Relaxed crystal structures

LuGaN2 (Pna21), relaxed in HSE06:
{"group": "Pna2_1", "cell": {"a": 5.982, "b": 7.009, "c": 5.271}, "sites": [["Lu", "4a", 0.1005, 0.1231, 0], ["Ga", "4a", 0.0742, 0.6271, 0.0144], ["N", "4a", 0.0512, 0.6077, 0.3829], ["N", "4a", 0.1005, 0.1406, 0.4255]]}
